Relaxed structures: I4/mcm Zr2Ni(211) on I41md TaAs(101)

3 cells of Zr2Ni(211) on 6 of TaAs(101), with [01-1] along [13-1]; the film is strained by +1.1% and −4.1% in the plane and +2.0% along its normal. The learned potential PET-MAD placed the film on the substrate, for up to three pairs of terminations. DFT then relaxed up to 6 Å on each side of the interface, with the rest of the substrate held and the rest of the film rigid, and the same atoms of each slab alone.

The interface (48 As, 30 Ni, 48 Ta and 60 Zr atoms), relaxed in r2SCAN+rVV10:
186
Lattice="-5.1562 6.0829 0 -10.3123 -12.1658 0 0 0 38.4" pbc="T T F"
As -13.772 -4.138 6.612
As -10.334 -4.138 6.612
As -6.897 -4.138 6.612
As -8.616 1.945 6.612
As -5.178 1.945 6.612
As -1.741 1.945 6.612
Ta -13.748 -6.244 7.912
Ta -10.31 -6.244 7.912
Ta -6.873 -6.244 7.912
Ta -8.591 -0.161 7.912
Ta -5.154 -0.161 7.912
Ta -1.717 -0.161 7.912
Ta -10.314 -9.811 8.579
Ta -12.032 -3.728 8.579
Ta -8.595 -3.728 8.579
Ta -5.158 -3.728 8.579
Ta -6.876 2.355 8.579
Ta -3.439 2.355 8.579
As -12.03 -7.855 9.096
As -8.592 -7.855 9.096
As -10.311 -1.772 9.096
As -6.873 -1.772 9.096
As -3.436 -1.772 9.096
As -5.155 4.311 9.096
As -13.75 -5.043 10.067
As -10.313 -5.043 10.067
As -6.875 -5.043 10.067
As -8.594 1.04 10.067
As -5.157 1.04 10.067
As -1.719 1.04 10.067
Ta -13.75 -7.436 11.088
Ta -10.313 -7.436 11.088
Ta -6.875 -7.436 11.088
Ta -8.594 -1.353 11.088
Ta -5.157 -1.353 11.088
Ta -1.719 -1.353 11.088
Ta -10.311 -10.707 11.946
Ta -12.03 -4.624 11.946
Ta -8.593 -4.624 11.946
Ta -5.155 -4.624 11.946
Ta -6.874 1.459 11.946
Ta -3.437 1.459 11.946
As -12.031 -8.835 12.474
As -8.594 -8.835 12.474
As -10.312 -2.752 12.474
As -6.875 -2.752 12.474
As -3.437 -2.752 12.474
As -5.156 3.331 12.474
As -13.75 -6.036 13.299
As -10.312 -6.036 13.299
As -6.875 -6.036 13.299
As -8.594 0.047 13.299
As -5.156 0.047 13.299
As -1.719 0.047 13.299
Ta -10.316 -8.407 14.394
Ta -12.029 -2.327 14.407
Ta -8.579 -2.328 14.397
Ta -5.167 -2.315 14.423
Ta -3.432 3.74 14.379
Ta -6.885 3.756 14.392
Ta -10.308 -11.674 15.206
Ta -12.022 -5.57 15.19
Ta -8.579 -5.577 15.21
Ta -5.16 -5.572 15.231
Ta -6.894 0.503 15.226
Ta -3.462 0.502 15.227
As -12.023 -9.799 15.833
As -8.614 -9.791 15.809
As -10.28 -3.715 15.814
As -5.161 2.384 15.81
As -6.873 -3.7 15.874
As -3.445 -3.683 15.857
As -13.691 -7.024 16.508
As -1.738 -0.898 16.53
As -10.281 -6.993 16.559
As -6.887 -6.988 16.581
As -8.622 -0.949 16.575
As -5.22 -0.903 16.625
Ta -12.015 -3.245 17.662
Ta -10.331 -9.269 17.843
Ta -8.614 -3.268 17.843
Ta -6.831 2.94 17.78
Ta -3.406 2.859 17.767
Ta -5.188 -3.171 17.858
Ta -5.1 5.605 18.303
Ta -11.995 -6.671 18.404
Ta -8.606 -6.622 18.469
Ta -10.331 -0.565 18.461
Ta -3.413 -0.568 18.45
Ta -7.042 -0.579 18.552
As -13.753 -4.767 18.967
As -5.138 1.335 18.952
As -8.512 1.496 18.968
As -6.837 -4.811 19.105
As -1.692 1.268 19.081
As -10.51 -4.678 19.168
Ni -12.404 -8.727 20.104
Ni -5.364 -0.763 20.338
Zr -7.748 -8.965 20.526
Ni -8.734 -4.674 20.517
Zr -1.121 -1.246 20.646
Zr -9.774 -2.284 20.761
Zr -10.242 -7.131 20.904
Zr -6.777 -2.843 20.932
Zr -13.297 -6.516 21.031
Zr -3.599 -2.43 21.022
Zr -4.596 -5.195 21.108
Zr -6.519 1.609 21.148
Zr -3.424 1.158 21.163
Zr -10.413 -10.488 21.257
Zr -7.058 -6.436 21.463
Ni -11.083 -4.647 21.603
Ni -4.314 3.49 21.673
Ni -7.706 -0.635 21.753
Ni -13.32 -4.483 22.885
Ni -6.525 3.643 22.95
Zr -12.207 -8.823 23.127
Zr -5.343 -0.679 23.145
Ni -9.928 -0.558 23.082
Zr -8.812 -4.745 23.191
Zr -9.021 -8.137 23.526
Zr -14.719 -6.774 23.628
Zr -11.28 -2.79 23.558
Zr -2.127 0.049 23.575
Zr -5.648 -3.959 23.66
Zr -7.867 1.385 23.733
Zr -11.48 -6.084 23.967
Zr -8.008 -1.958 24.029
Zr -4.591 2.086 24.015
Ni -10.382 -10.397 24.184
Ni -3.543 -2.238 24.183
Ni -6.985 -6.369 24.259
Ni -9.215 -6.15 25.533
Ni -2.307 1.983 25.54
Ni -5.746 -2.058 25.552
Zr -13.287 -4.396 25.772
Zr -9.85 -0.341 25.772
Zr -6.412 3.715 25.772
Zr -10.581 -8.425 26.204
Zr -13.49 -7.748 26.16
Zr -7.144 -4.369 26.204
Zr -10.053 -3.693 26.16
Zr -3.706 -0.314 26.204
Zr -6.615 0.363 26.16
Zr -7.349 -7.719 26.593
Zr -3.911 -3.663 26.593
Zr -0.474 0.392 26.593
Ni -11.435 -5.98 26.828
Ni -7.997 -1.925 26.828
Ni -4.56 2.13 26.828
Ni -13.669 -5.82 28.102
Ni -10.232 -1.765 28.102
Ni -6.794 2.29 28.102
Zr -9.163 -6.085 28.373
Zr -5.725 -2.029 28.373
Zr -2.288 2.026 28.373
Zr -9.328 -9.436 28.735
Zr -5.89 -5.381 28.735
Zr -2.453 -1.326 28.735
Zr -11.607 -4.066 28.825
Zr -8.169 -0.011 28.825
Zr -4.732 4.044 28.825
Zr -11.809 -7.387 29.215
Zr -8.371 -3.332 29.215
Zr -4.934 0.724 29.215
Ni -7.287 -7.655 29.42
Ni -3.849 -3.6 29.42
Ni -0.412 0.456 29.42
Ni -9.447 -7.451 30.76
Ni -6.01 -3.396 30.76
Ni -2.573 0.659 30.76
Zr -13.623 -5.744 30.89
Zr -10.185 -1.689 30.89
Zr -6.748 2.367 30.89
Zr -10.862 -9.775 31.28
Zr -7.425 -5.72 31.28
Zr -10.407 -5.051 31.293
Zr -3.987 -1.664 31.28
Zr -6.97 -0.996 31.293
Zr -3.532 3.059 31.293
Zr -7.73 -9.076 31.627
Zr -4.293 -5.021 31.627
Zr -0.855 -0.965 31.627
Ni -11.753 -7.387 31.818
Ni -8.315 -3.331 31.818
Ni -4.878 0.724 31.818

The strained slab of I4/mcm Zr2Ni(211) alone (30 Ni and 60 Zr atoms), relaxed in r2SCAN+rVV10:
90
Lattice="-5.1562 6.0829 0 -10.3123 -12.1658 0 0 0 25.6" pbc="T T F"
Ni -12.318 -8.802 7.162
Ni -8.88 -4.748 7.162
Ni -5.443 -0.692 7.162
Zr -7.701 -9.074 7.348
Zr -4.263 -5.019 7.348
Zr -0.826 -0.963 7.348
Zr -10.202 -7.087 7.721
Zr -13.155 -6.382 7.683
Zr -6.764 -3.033 7.721
Zr -9.718 -2.328 7.683
Zr -3.327 1.023 7.721
Zr -6.281 1.728 7.683
Zr -10.389 -10.438 8.143
Zr -6.952 -6.383 8.143
Zr -3.514 -2.327 8.143
Ni -11.18 -4.665 8.185
Ni -7.742 -0.61 8.185
Ni -4.305 3.446 8.185
Ni -13.321 -4.455 9.559
Ni -9.883 -0.4 9.559
Ni -6.446 3.656 9.559
Zr -12.308 -8.812 9.752
Zr -8.87 -4.757 9.752
Zr -5.433 -0.702 9.752
Zr -9.014 -8.077 10.191
Zr -14.713 -6.751 10.239
Zr -5.576 -4.022 10.191
Zr -11.276 -2.696 10.239
Zr -2.139 0.034 10.191
Zr -7.838 1.359 10.239
Zr -11.486 -6.068 10.611
Zr -8.048 -2.013 10.611
Zr -4.611 2.042 10.611
Ni -10.398 -10.364 10.891
Ni -6.96 -6.309 10.891
Ni -3.523 -2.254 10.891
Ni -9.212 -6.142 12.161
Ni -5.774 -2.086 12.161
Ni -2.337 1.969 12.161
Zr -13.287 -4.401 12.388
Zr -9.85 -0.346 12.388
Zr -6.413 3.709 12.388
Zr -10.581 -8.43 12.82
Zr -13.491 -7.753 12.776
Zr -7.144 -4.375 12.82
Zr -10.053 -3.698 12.776
Zr -3.707 -0.319 12.82
Zr -6.616 0.357 12.776
Zr -7.349 -7.724 13.21
Zr -3.912 -3.669 13.21
Zr -0.474 0.386 13.21
Ni -11.435 -5.986 13.444
Ni -7.998 -1.93 13.444
Ni -4.561 2.125 13.444
Ni -13.67 -5.826 14.718
Ni -10.232 -1.771 14.718
Ni -6.795 2.285 14.718
Zr -9.163 -6.09 14.989
Zr -5.726 -2.035 14.989
Zr -2.288 2.021 14.989
Zr -9.328 -9.442 15.352
Zr -5.891 -5.386 15.352
Zr -11.607 -4.072 15.441
Zr -2.453 -1.331 15.352
Zr -8.17 -0.016 15.441
Zr -4.732 4.039 15.441
Zr -11.809 -7.393 15.832
Zr -8.372 -3.337 15.832
Zr -4.934 0.718 15.832
Ni -7.287 -7.66 16.036
Ni -3.85 -3.605 16.036
Ni -0.413 0.45 16.036
Ni -9.448 -7.457 17.376
Ni -6.011 -3.401 17.376
Ni -2.573 0.654 17.376
Zr -13.623 -5.749 17.506
Zr -10.186 -1.694 17.506
Zr -6.748 2.361 17.506
Zr -10.863 -9.781 17.896
Zr -7.425 -5.725 17.896
Zr -10.408 -5.057 17.909
Zr -3.988 -1.67 17.896
Zr -6.97 -1.002 17.909
Zr -3.533 3.054 17.909
Zr -7.731 -9.081 18.243
Zr -4.293 -5.026 18.243
Zr -0.856 -0.971 18.243
Ni -11.753 -7.392 18.434
Ni -8.316 -3.337 18.434
Ni -4.878 0.718 18.434

The interface (48 As, 30 Ni, 48 Ta and 60 Zr atoms), relaxed in r2SCAN+rVV10:
186
Lattice="-5.1562 6.0829 0 -10.3123 -12.1658 0 0 0 38.4" pbc="T T F"
Ta -13.752 -5.949 6.931
Ta -10.315 -5.949 6.931
Ta -6.877 -5.949 6.931
Ta -8.596 0.134 6.931
Ta -5.158 0.134 6.931
Ta -1.721 0.134 6.931
Ta -10.312 -9.868 7.614
Ta -12.031 -3.785 7.614
Ta -8.594 -3.785 7.614
Ta -5.156 -3.785 7.614
Ta -6.875 2.298 7.614
Ta -3.437 2.298 7.614
As -12.031 -7.788 7.905
As -8.594 -7.788 7.905
As -10.312 -1.705 7.905
As -6.875 -1.705 7.905
As -3.437 -1.705 7.905
As -5.156 4.378 7.905
As -13.749 -4.952 9.134
As -10.311 -4.952 9.134
As -6.874 -4.952 9.134
As -8.593 1.131 9.134
As -5.155 1.131 9.134
As -1.718 1.131 9.134
Ta -13.75 -7.395 9.982
Ta -10.313 -7.395 9.982
Ta -6.875 -7.396 9.982
Ta -8.594 -1.312 9.982
Ta -5.157 -1.312 9.982
Ta -1.719 -1.312 9.982
Ta -10.311 -10.656 10.959
Ta -12.03 -4.574 10.959
Ta -8.592 -4.574 10.959
Ta -5.155 -4.574 10.959
Ta -6.874 1.509 10.959
Ta -3.436 1.509 10.959
As -12.031 -8.747 11.412
As -8.594 -8.748 11.412
As -10.312 -2.664 11.412
As -6.875 -2.664 11.412
As -3.437 -2.664 11.412
As -5.156 3.418 11.412
As -13.75 -6.036 12.252
As -10.312 -6.036 12.252
As -6.875 -6.036 12.252
As -8.594 0.047 12.252
As -5.156 0.047 12.252
As -1.719 0.047 12.252
Ta -10.312 -8.397 13.348
Ta -12.031 -2.314 13.348
Ta -8.594 -2.314 13.348
Ta -5.156 -2.314 13.348
Ta -6.875 3.769 13.348
Ta -3.437 3.769 13.348
Ta -10.315 -11.684 14.188
Ta -12.05 -5.599 14.184
Ta -8.593 -5.614 14.175
Ta -5.134 -5.604 14.171
Ta -6.872 0.493 14.173
Ta -3.447 0.483 14.191
As -12.037 -9.809 14.724
As -8.606 -9.804 14.734
As -10.311 -3.741 14.709
As -6.87 -3.742 14.687
As -3.402 -3.721 14.73
As -5.171 2.362 14.756
As -6.84 -7.035 15.514
As -8.563 -0.944 15.531
As -5.186 -0.909 15.543
As -13.77 -6.998 15.586
As -10.34 -6.985 15.553
As -1.722 -0.93 15.564
Ta -10.34 -9.339 16.647
Ta -12.013 -3.325 16.622
Ta -8.575 -3.319 16.609
Ta -5.143 -3.3 16.571
Ta -3.455 2.795 16.645
Ta -6.873 2.805 16.743
Ta -8.524 -6.465 17.364
Ta -10.255 -0.517 17.406
Ta -3.478 -0.416 17.419
Ta -12.044 -6.508 17.523
Ta -6.913 -0.442 17.477
Ta -5.226 5.558 17.531
As -13.831 -4.667 18.03
As -6.761 -4.672 18.019
As -10.268 -4.651 18.138
As -8.643 1.415 18.095
As -1.706 1.46 18.117
As -5.11 1.436 18.248
As -6.854 -7.908 18.736
As -10.076 -7.804 18.748
As -5.312 -1.964 18.687
As -8.519 -2.033 18.816
As -3.536 4.055 18.863
As -2.069 -1.888 18.972
Ni -12.111 -4.068 19.508
Ni -9.06 -0.036 20
Zr -11.721 -8.735 20.339
Zr -8.103 -4.481 20.29
Zr -6.944 1.733 20.326
Ni -5.384 4.373 20.29
Zr -4.416 -0.318 20.42
Zr -13.808 -5.915 20.527
Zr -4.897 -3.861 20.502
Zr -1.477 0.424 20.612
Zr -10.386 -2.321 20.823
Zr -8.356 -7.932 20.868
Zr -10.712 -5.827 20.884
Zr -7.09 -1.62 21.069
Ni -6.233 -6.028 21.308
Zr -3.971 2.432 21.302
Ni -2.668 -2.046 21.351
Ni -9.861 -10.006 21.588
Ni -8.449 -5.849 22.56
Ni -4.948 -1.819 22.591
Ni -12.018 -9.823 22.722
Zr -12.432 -4.069 22.799
Zr -9.037 -0.022 22.791
Zr -5.683 4.122 22.936
Zr -12.778 -7.282 23.177
Zr -6.35 -4.094 23.221
Zr -5.877 0.703 23.19
Zr -9.229 -3.354 23.262
Zr -9.878 -8.053 23.394
Zr -2.954 0.034 23.354
Zr -3.164 -3.35 23.624
Zr -10.023 -11.375 23.707
Zr -6.556 -7.412 23.656
Ni -10.657 -5.625 23.854
Ni -7.182 -1.602 23.868
Ni -3.849 2.529 23.969
Ni -12.881 -5.429 25.198
Ni -9.436 -1.376 25.207
Ni -6.061 2.653 25.217
Zr -11.828 -9.779 25.447
Zr -8.391 -5.724 25.447
Zr -4.953 -1.669 25.447
Zr -8.594 -9.076 25.834
Zr -5.156 -5.021 25.834
Zr -1.719 -0.966 25.834
Zr -10.841 -3.67 25.878
Zr -7.404 0.386 25.878
Zr -3.966 4.441 25.878
Zr -11.046 -7.019 26.268
Zr -7.609 -2.964 26.268
Zr -4.171 1.092 26.268
Ni -9.976 -11.364 26.502
Ni -6.539 -7.308 26.502
Ni -3.101 -3.253 26.502
Ni -8.773 -7.149 27.777
Ni -5.335 -3.093 27.777
Ni -1.898 0.962 27.777
Zr -12.86 -5.385 28.047
Zr -9.423 -1.33 28.047
Zr -5.985 2.726 28.047
Zr -13.025 -8.737 28.41
Zr -9.588 -4.681 28.41
Zr -6.15 -0.626 28.41
Zr -10.148 -9.45 28.499
Zr -6.711 -5.394 28.499
Zr -3.273 -1.339 28.499
Zr -12.069 -2.632 28.89
Zr -8.631 1.423 28.89
Zr -5.194 5.478 28.89
Ni -10.984 -6.955 29.095
Ni -7.547 -2.9 29.095
Ni -4.109 1.155 29.095
Ni -13.145 -6.752 30.435
Ni -9.707 -2.696 30.435
Ni -6.27 1.359 30.435
Zr -8.726 -7.072 30.564
Zr -5.289 -3.017 30.564
Zr -1.852 1.039 30.564
Zr -8.948 -10.435 30.967
Zr -5.511 -6.38 30.967
Zr -11.122 -5.02 30.955
Zr -2.073 -2.324 30.967
Zr -7.684 -0.965 30.955
Zr -4.247 3.09 30.955
Zr -11.427 -8.376 31.302
Zr -7.99 -4.321 31.302
Zr -4.553 -0.266 31.302
Ni -12.012 -2.632 31.493
Ni -8.575 1.423 31.493
Ni -5.138 5.479 31.493

The interface (48 As, 30 Ni, 48 Ta and 60 Zr atoms), relaxed in r2SCAN+rVV10:
186
Lattice="-5.1562 6.0829 0 -10.3123 -12.1658 0 0 0 38.4" pbc="T T F"
As -13.772 -4.138 6.572
As -10.334 -4.138 6.572
As -6.897 -4.138 6.572
As -8.616 1.945 6.572
As -5.178 1.945 6.572
As -1.741 1.945 6.572
Ta -13.748 -6.244 7.873
Ta -10.31 -6.244 7.873
Ta -6.873 -6.244 7.873
Ta -8.591 -0.161 7.873
Ta -5.154 -0.161 7.873
Ta -1.717 -0.161 7.873
Ta -10.314 -9.811 8.54
Ta -12.032 -3.728 8.54
Ta -8.595 -3.728 8.54
Ta -5.158 -3.728 8.54
Ta -6.876 2.355 8.54
Ta -3.439 2.355 8.54
As -12.03 -7.855 9.056
As -8.592 -7.855 9.056
As -10.311 -1.772 9.056
As -6.873 -1.772 9.056
As -3.436 -1.772 9.056
As -5.155 4.311 9.056
As -13.75 -5.043 10.027
As -10.313 -5.043 10.027
As -6.875 -5.043 10.027
As -8.594 1.04 10.027
As -5.157 1.04 10.027
As -1.719 1.04 10.027
Ta -13.75 -7.436 11.049
Ta -10.313 -7.436 11.049
Ta -6.875 -7.436 11.049
Ta -8.594 -1.353 11.049
Ta -5.157 -1.353 11.049
Ta -1.719 -1.353 11.049
Ta -10.311 -10.707 11.906
Ta -12.03 -4.624 11.906
Ta -8.593 -4.624 11.906
Ta -5.155 -4.624 11.906
Ta -6.874 1.459 11.906
Ta -3.437 1.459 11.906
As -12.031 -8.835 12.435
As -8.594 -8.835 12.435
As -10.312 -2.752 12.435
As -6.875 -2.752 12.435
As -3.437 -2.752 12.435
As -5.156 3.331 12.435
As -13.75 -6.036 13.259
As -10.312 -6.036 13.259
As -6.875 -6.036 13.259
As -8.594 0.047 13.259
As -5.156 0.047 13.259
As -1.719 0.047 13.259
Ta -6.879 3.746 14.348
Ta -3.433 3.753 14.35
Ta -10.305 -8.398 14.369
Ta -12.024 -2.339 14.354
Ta -8.589 -2.332 14.364
Ta -5.163 -2.31 14.381
Ta -10.295 -11.681 15.174
Ta -12.025 -5.585 15.169
Ta -8.614 -5.587 15.182
Ta -5.143 -5.616 15.181
Ta -6.88 0.482 15.198
Ta -3.439 0.493 15.177
As -12.008 -9.805 15.737
As -8.579 -9.795 15.774
As -10.307 -3.715 15.81
As -6.859 -3.741 15.772
As -3.455 -3.711 15.763
As -5.157 2.364 15.763
As -13.713 -7.021 16.524
As -6.918 -7.011 16.495
As -1.717 -0.937 16.489
As -10.344 -6.981 16.571
As -8.555 -0.99 16.576
As -5.126 -0.88 16.597
Ta -10.318 -9.297 17.678
Ta -12.038 -3.233 17.748
Ta -5.223 -3.196 17.712
Ta -6.887 2.847 17.684
Ta -3.405 2.797 17.668
Ta -8.534 -3.359 17.768
Ta -5.168 5.577 18.326
Ta -8.56 -6.579 18.395
Ta -10.423 -0.667 18.356
Ta -12.086 -6.695 18.526
Ta -6.828 -0.458 18.499
Ta -3.317 -0.549 18.455
As -8.768 1.272 18.758
As -13.792 -4.73 18.96
As -1.667 1.351 18.967
As -10.34 -4.821 19.066
As -6.704 -4.767 19.243
As -5.101 1.433 19.185
Ni -10.023 -2.591 19.733
Ni -3.617 4.07 19.743
Ni -7.196 1.957 20.139
Ni -11.533 -8.728 20.199
Ni -4.809 -0.775 20.397
Ni -8.516 -4.752 20.638
Zr -7.022 -2.407 20.8
Zr -5.903 3.958 20.785
Zr -7.053 -7.136 20.97
Zr -12.277 -4.232 21.006
Zr -4.028 -3.002 21.012
Zr -10.402 -11.135 21.145
Zr -9.124 -0.216 21.051
Zr -10.239 -6.732 21.163
Zr -3.194 1.744 21.204
Zr -13.245 -7.065 21.83
Ni -6.054 -4.726 21.829
Ni -2.568 -0.759 21.788
Ni -9.153 -8.916 21.919
Zr -6.263 0.751 21.911
Zr -9.826 -3.003 22.135
Ni -5.323 5.123 23.129
Ni -8.764 1.136 23.205
Ni -12.169 -2.931 23.264
Zr -11.542 -8.898 23.398
Zr -8.139 -4.928 23.477
Zr -4.607 -0.831 23.511
Zr -7.846 -1.385 23.827
Zr -4.414 2.656 23.828
Zr -7.381 3.296 23.753
Zr -11.314 -5.517 23.868
Zr -14.232 -4.772 23.891
Zr -10.84 -0.662 23.883
Zr -5.532 -3.514 24.227
Zr -2.009 0.564 24.2
Zr -8.943 -7.597 24.261
Ni -13.409 -7.235 24.522
Ni -6.533 0.888 24.531
Ni -9.964 -3.167 24.628
Ni -11.183 -7.447 25.79
Ni -7.745 -3.391 25.79
Ni -4.308 0.664 25.79
Zr -12.248 -3.104 26.026
Zr -8.811 0.951 26.026
Zr -5.373 5.006 26.026
Zr -10.326 -9.89 26.414
Zr -6.889 -5.835 26.414
Zr -3.451 -1.78 26.414
Zr -9.798 -5.159 26.458
Zr -6.361 -1.103 26.458
Zr -2.923 2.952 26.458
Zr -13.037 -5.875 26.873
Zr -9.599 -1.82 26.873
Zr -6.162 2.236 26.873
Ni -8.961 -7.604 27.076
Ni -5.524 -3.549 27.076
Ni -2.087 0.507 27.076
Ni -10.163 -11.83 28.344
Ni -6.725 -7.775 28.344
Ni -3.288 -3.72 28.344
Zr -11.235 -7.523 28.632
Zr -7.797 -3.468 28.632
Zr -4.36 0.587 28.632
Zr -11.059 -4.164 28.995
Zr -7.621 -0.109 28.995
Zr -4.184 3.946 28.995
Zr -8.794 -9.5 29.102
Zr -5.357 -5.445 29.102
Zr -1.919 -1.389 29.102
Zr -8.556 -6.212 29.466
Zr -5.119 -2.157 29.466
Zr -1.681 1.899 29.466
Ni -13.155 -5.95 29.672
Ni -9.718 -1.894 29.672
Ni -6.28 2.161 29.672
Ni -11.025 -6.117 30.95
Ni -7.587 -2.061 30.95
Ni -4.15 1.994 30.95
Zr -10.196 -11.934 31.103
Zr -6.758 -7.878 31.103
Zr -3.321 -3.823 31.103
Zr -9.962 -8.336 31.49
Zr -12.982 -8.026 31.532
Zr -6.524 -4.281 31.49
Zr -9.544 -3.97 31.532
Zr -3.087 -0.226 31.49
Zr -6.107 0.085 31.532
Zr -12.709 -4.495 31.865
Zr -9.271 -0.44 31.865
Zr -5.834 3.615 31.865

The strained slab of I4/mcm Zr2Ni(211) alone (30 Ni and 60 Zr atoms), relaxed in r2SCAN+rVV10:
90
Lattice="-5.1562 6.0829 0 -10.3123 -12.1658 0 0 0 25.6" pbc="T T F"
Ni -10.762 -2.424 6.752
Ni -7.385 1.47 6.778
Ni -3.362 3.66 6.757
Ni -11.514 -8.845 7.777
Ni -8.06 -4.817 7.818
Ni -4.596 -0.797 7.824
Zr -9.244 -0.362 7.835
Zr -12.619 -4.352 7.917
Zr -5.765 3.586 7.857
Zr -10.636 -11.266 8.284
Zr -7.206 -7.207 8.254
Zr -10.231 -6.512 8.334
Zr -3.755 -3.203 8.266
Zr -6.755 -2.464 8.277
Zr -3.304 1.593 8.298
Ni -9.259 -8.924 8.847
Zr -13.371 -7.161 8.794
Zr -9.885 -3.217 8.827
Ni -2.303 -0.859 8.815
Ni -5.77 -4.875 8.853
Zr -6.458 0.782 8.866
Ni -5.294 5.009 10.147
Ni -12.198 -3.051 10.199
Ni -8.755 0.954 10.21
Zr -11.528 -8.877 10.449
Zr -4.59 -0.813 10.444
Zr -8.049 -4.834 10.46
Zr -7.887 -1.49 10.839
Zr -11.329 -5.496 10.86
Zr -14.256 -4.809 10.875
Zr -10.803 -0.772 10.889
Zr -4.45 2.557 10.881
Zr -7.356 3.261 10.909
Zr -1.977 0.523 11.244
Zr -8.888 -7.557 11.26
Zr -5.428 -3.515 11.264
Ni -13.401 -7.277 11.557
Ni -9.963 -3.219 11.563
Ni -6.523 0.802 11.57
Ni -11.158 -7.465 12.813
Ni -7.72 -3.409 12.813
Ni -4.283 0.646 12.813
Zr -12.223 -3.122 13.05
Zr -8.786 0.933 13.05
Zr -5.348 4.988 13.05
Zr -10.301 -9.909 13.437
Zr -6.864 -5.853 13.437
Zr -3.426 -1.798 13.437
Zr -9.773 -5.177 13.481
Zr -6.335 -1.121 13.481
Zr -2.898 2.934 13.481
Zr -13.012 -5.893 13.897
Zr -9.574 -1.838 13.897
Zr -6.137 2.218 13.897
Ni -8.937 -7.622 14.1
Ni -5.499 -3.567 14.1
Ni -2.062 0.489 14.1
Ni -10.138 -11.848 15.367
Ni -6.7 -7.793 15.367
Ni -3.263 -3.738 15.367
Zr -11.21 -7.541 15.656
Zr -7.772 -3.486 15.656
Zr -4.335 0.569 15.656
Zr -11.034 -4.183 16.019
Zr -7.596 -0.127 16.019
Zr -4.159 3.928 16.019
Zr -8.769 -9.518 16.125
Zr -5.332 -5.463 16.125
Zr -1.894 -1.407 16.125
Zr -8.531 -6.23 16.489
Zr -5.094 -2.175 16.489
Zr -1.656 1.881 16.489
Ni -13.13 -5.968 16.695
Ni -9.693 -1.913 16.695
Ni -6.255 2.143 16.695
Ni -11 -6.135 17.974
Ni -7.562 -2.079 17.974
Ni -4.125 1.976 17.974
Zr -10.171 -11.952 18.127
Zr -6.733 -7.896 18.127
Zr -3.296 -3.841 18.127
Zr -9.937 -8.354 18.513
Zr -6.499 -4.299 18.513
Zr -3.062 -0.244 18.513
Zr -12.957 -8.044 18.556
Zr -9.52 -3.988 18.556
Zr -6.082 0.067 18.556
Zr -12.684 -4.513 18.889
Zr -9.246 -0.458 18.889
Zr -5.809 3.597 18.889
